Relaxed crystal structures

Lu5B9O21 (P2/c), relaxed in r2SCAN:
{"group": "P2/c", "cell": {"a": 6.792, "b": 4.603, "c": 20.803, "beta": 101.42}, "sites": [["Lu", "4g", 0.799, 0.0153, 0.1939], ["Lu", "4g", 0.2694, 0.0026, 0.1299], ["Lu", "2d", 0.5, 0, 0], ["B", "4g", 0.9094, 0.515, 0.0852], ["B", "4g", 0.5743, 0.4658, 0.1242], ["B", "4g", 0.224, 0.4693, 0.0337], ["B", "2f", 0.5, 0.4983, 0.25], ["B", "4g", 0.1157, 0.5496, 0.2037], ["O", "4g", 0.7673, 0.337, 0.1165], ["O", "4g", 0.0719, 0.3445, 0.0689], ["O", "4g", 0.0136, 0.7105, 0.1413], ["O", "4g", 0.7896, 0.6697, 0.0308], ["O", "4g", 0.4239, 0.3245, 0.0733], ["O", "4g", 0.533, 0.3146, 0.1931], ["O", "4g", 0.3214, 0.6875, 0.2251], ["O", "2e", 0, 0.6745, 0.25], ["O", "4g", 0.5683, 0.7676, 0.1301], ["O", "4g", 0.2515, 0.7704, 0.0358], ["O", "4g", 0.1169, 0.2421, 0.2042]]}

LaB3O6 (C2/c), no spin, relaxed in r2SCAN:
{"group": "C2/c", "cell": {"a": 9.943, "b": 8.171, "c": 6.516, "beta": 127.11}, "sites": [["La", "4e", 0, 0.3007, 0.25], ["B", "4e", 0, 0.7217, 0.25], ["B", "8f", 0.2738, 0.5695, 0.4203], ["O", "8f", 0.3971, 0.6877, 0.5105], ["O", "8f", 0.1062, 0.614, 0.2163], ["O", "8f", 0.2989, 0.4163, 0.5045]]}

Lu2B4O9 (P-1), relaxed in r2SCAN:
{"group": "P-1", "cell": {"a": 6.091, "b": 6.337, "c": 7.409, "alpha": 102.74, "beta": 97.35, "gamma": 102.34}, "sites": [["Lu", "2i", 0.8878, 0.6761, 0.3592], ["Lu", "2i", 0.5504, 0.0894, 0.2879], ["B", "2i", 0.3748, 0.6425, 0.3506], ["B", "2i", 0.3393, 0.3152, 0.0723], ["B", "2i", 0.2658, 0.666, 1.0194], ["B", "2i", -0.0034, 0.1439, 0.1918], ["O", "2i", 0.219, 0.593, 0.4785], ["O", "2i", 0.5823, 0.8187, 0.448], ["O", "2i", 0.4638, 0.4616, 0.2521], ["O", "2i", 0.2342, 0.7371, 0.213], ["O", "2i", 0.2237, 0.4255, 0.9578], ["O", "2i", 0.4964, 0.207, 0.9767], ["O", "2i", 0.1902, 0.1271, 0.1223], ["O", "2i", 0.8643, 0.2845, 0.1457], ["O", "2i", 0.9301, 0.0418, 0.3263]]}

LaB3O6 (Pca21), no spin, relaxed in r2SCAN:
{"group": "Pca2_1", "cell": {"a": 18.497, "b": 4.489, "c": 4.307}, "sites": [["La", "4a", 0.158, 0.8064, 0.18], ["B", "4a", 0.0017, 0.1783, 0.1401], ["B", "4a", 0.0735, 0.3251, 0.6665], ["B", "4a", 0.2129, 0.3584, 0.6812], ["O", "4a", 0.0166, 0.1271, 0.4964], ["O", "4a", 0.068, 0.2671, -0.0001], ["O", "4a", 0.0599, 0.6367, 0.5945], ["O", "4a", 0.144, 0.2353, 0.5565], ["O", "4a", 0.2246, 0.2497, -0.0017], ["O", "4a", 0.2093, 0.678, 0.6748]]}

LuB3O6 (Pca21), no spin, relaxed in r2SCAN:
{"group": "Pca2_1", "cell": {"a": 18.157, "b": 4.438, "c": 4.225}, "sites": [["Lu", "4a", 0.1689, 0.8638, 0.815], ["B", "4a", 0.0025, 0.1678, 0.0505], ["B", "4a", 0.0737, 0.3352, 0.5654], ["B", "4a", 0.2105, 0.39, 0.3253], ["O", "4a", 0.0166, 0.1369, 0.4046], ["O", "4a", 0.07, 0.25, 0.9008], ["O", "4a", 0.0628, 0.6513, 0.5137], ["O", "4a", 0.1467, 0.2432, 0.4666], ["O", "4a", 0.222, 0.2841, 0.0006], ["O", "4a", 0.2068, 0.7147, 0.3285]]}

Lu2B4O9 (C2), relaxed in r2SCAN:
{"group": "C2", "cell": {"a": 6.448, "b": 8.782, "c": 8.498, "beta": 120.75}, "sites": [["Lu", "2a", 0, 0.304, 0], ["Lu", "2a", 0, 0.6729, 0], ["B", "4c", 0.2381, 0.9876, 0.1876], ["B", "4c", 0.9565, -0.0023, 0.3285], ["O", "4c", 0.2762, 0.1247, 0.1285], ["O", "4c", 0.2787, 0.8504, 0.13], ["O", "4c", 0.7251, -0.0116, 0.1845], ["O", "4c", 0.1501, 0.9872, 0.3047], ["O", "2b", 0, 0.0211, 0.5]]}

Lu2B4O9 (Pc), relaxed in r2SCAN:
{"group": "Pc", "cell": {"a": 4.623, "b": 7.256, "c": 9.167, "beta": 91.96}, "sites": [["Lu", "2a", 0.992, 0.8822, 0.336], ["Lu", "2a", 0.0131, 0.6749, 0.6712], ["B", "2a", 0.4851, 0.0151, 0.0793], ["B", "2a", 0.5367, 0.1584, 0.3407], ["B", "2a", 0.6214, 0.5137, 0.9509], ["B", "2a", 0.2614, 0.3211, 0.6214], ["O", "2a", 0.2606, 0.1399, 0.032], ["O", "2a", 0.6644, 0.0457, 0.4593], ["O", "2a", 0.683, 0.0913, 0.2002], ["O", "2a", 0.3571, 0.8511, 0.1554], ["O", "2a", 0.2346, 0.1555, 0.3335], ["O", "2a", 0.7805, 0.3589, 0.9592], ["O", "2a", 0.4006, 0.4621, 0.5502], ["O", "2a", 0.0194, 0.3721, 0.6906], ["O", "2a", 0.6611, 0.6459, 0.8464]]}

Sc2B4O9 (Pc), no spin, relaxed in r2SCAN:
{"group": "Pc", "cell": {"a": 4.361, "b": 7.135, "c": 8.877, "beta": 93.29}, "sites": [["Sc", "2a", 0.992, 0.892, 0.336], ["Sc", "2a", 0.0084, 0.6831, 0.654], ["B", "2a", 0.4823, 0.0031, 0.072], ["B", "2a", 0.5435, 0.1716, 0.3287], ["B", "2a", 0.5321, 0.4783, 0.8964], ["B", "2a", 0.3333, 0.3473, 0.6463], ["O", "2a", 0.2467, 0.1329, 0.0231], ["O", "2a", 0.6745, 0.0646, 0.4568], ["O", "2a", 0.6931, 0.0824, 0.192], ["O", "2a", 0.3268, 0.8421, 0.1495], ["O", "2a", 0.2222, 0.1591, 0.3159], ["O", "2a", 0.7434, 0.3308, 0.9286], ["O", "2a", 0.3719, 0.4734, 0.5359], ["O", "2a", 0.2468, 0.4258, 0.7809], ["O", "2a", 0.6704, 0.637, 0.8242]]}
